Relaxed crystal structures

AuSbTe (C2/c), relaxed in r2SCAN+rVV10:
{"group": "C2/c", "cell": {"a": 12.051, "b": 4.526, "c": 14.744, "beta": 125.81}, "sites": [["Au", "8f", 0.2489, 0.0253, 0.1273], ["Te", "8f", 0.405, 0.0983, 0.3543], ["Sb", "8f", 0.3752, 0.4687, 0.0954]]}

TiSbTe2 (P-3m1), relaxed in r2SCAN+rVV10:
{"group": "P-3m1", "cell": {"a": 3.88, "c": 17.735}, "sites": [["Te", "2d", "1/3", "2/3", 0.0889], ["Ti", "2c", 0, 0, 0.1819], ["Te", "2d", "2/3", "1/3", 0.2755], ["Sb", "2d", "1/3", "2/3", 0.4518]]}

ReSbTe (C2/m), relaxed in r2SCAN+rVV10:
{"group": "C2/m", "cell": {"a": 14.752, "b": 3.289, "c": 6.222, "beta": 102.32}, "sites": [["Re", "4i", 0.2551, 0, 0.1842], ["Sb", "4i", 0.8981, 0, 0.1474], ["Te", "4i", 0.3511, 0, 0.6192]]}

NbSbTe2 (P-3m1), relaxed in r2SCAN+rVV10:
{"group": "P-3m1", "cell": {"a": 3.802, "c": 18.411}, "sites": [["Te", "2d", "1/3", "2/3", 0.0873], ["Nb", "2c", 0, 0, 0.1836], ["Te", "2d", "2/3", "1/3", 0.2797], ["Sb", "2d", "1/3", "2/3", 0.4522]]}

TiSbTe2 (R-3m), relaxed in r2SCAN+rVV10:
{"group": "R-3m", "cell": {"a": 3.905, "c": 52.377}, "sites": [["Te", "6c", 0, 0, 0.3033], ["Ti", "6c", 0, 0, 0.0613], ["Te", "6c", 0, 0, 0.4261], ["Sb", "6c", 0, 0, 0.1827]]}
